Relaxed crystal structures

Cd2GeO4 (Pnma), relaxed in r2SCAN:
{"group": "Pnma", "cell": {"a": 11.014, "b": 7.619, "c": 5.45}, "sites": [["Cd", "8d", 0.1481, 0.0006, 0.1798], ["Ge", "4c", 0.4055, 0.25, 0.1747], ["O", "4c", 0.0582, 0.25, 0.2341], ["O", "4c", 0.3864, 0.25, 0.8546], ["O", "8d", 0.1612, 0.5565, 0.7857]]}

Zn2SnO4 (Pnma), relaxed in r2SCAN:
{"group": "Pnma", "cell": {"a": 11.3, "b": 6.694, "c": 5.31}, "sites": [["Zn", "8d", 0.1699, 0.0012, 0.1527], ["Sn", "4c", 0.4215, 0.25, 0.1576], ["O", "4c", 0.0872, 0.25, 0.2449], ["O", "4c", 0.3941, 0.25, 0.7918], ["O", "8d", 0.1686, 0.5217, 0.7867]]}

Zn2MnO4 (Pbam), relaxed in r2SCAN:
{"group": "Pbam", "cell": {"a": 4.977, "b": 9.514, "c": 2.874}, "sites": [["Zn", "4g", 0.032, 0.3122, 0], ["Mn", "2b", 0, 0, 0.5], ["O", "4g", 0.2218, 0.06, 0], ["O", "4h", 0.1805, 0.8223, 0.5]]}

Zn2TiO4 (Pnma), relaxed in r2SCAN:
{"group": "Pnma", "cell": {"a": 10.957, "b": 6.608, "c": 5.239}, "sites": [["Zn", "8d", 0.1636, 0.0027, 0.1581], ["Ti", "4c", 0.414, 0.25, 0.1624], ["O", "4c", 0.0738, 0.25, 0.2366], ["O", "4c", 0.3914, 0.25, 0.8167], ["O", "8d", 0.1683, 0.5341, 0.7883]]}
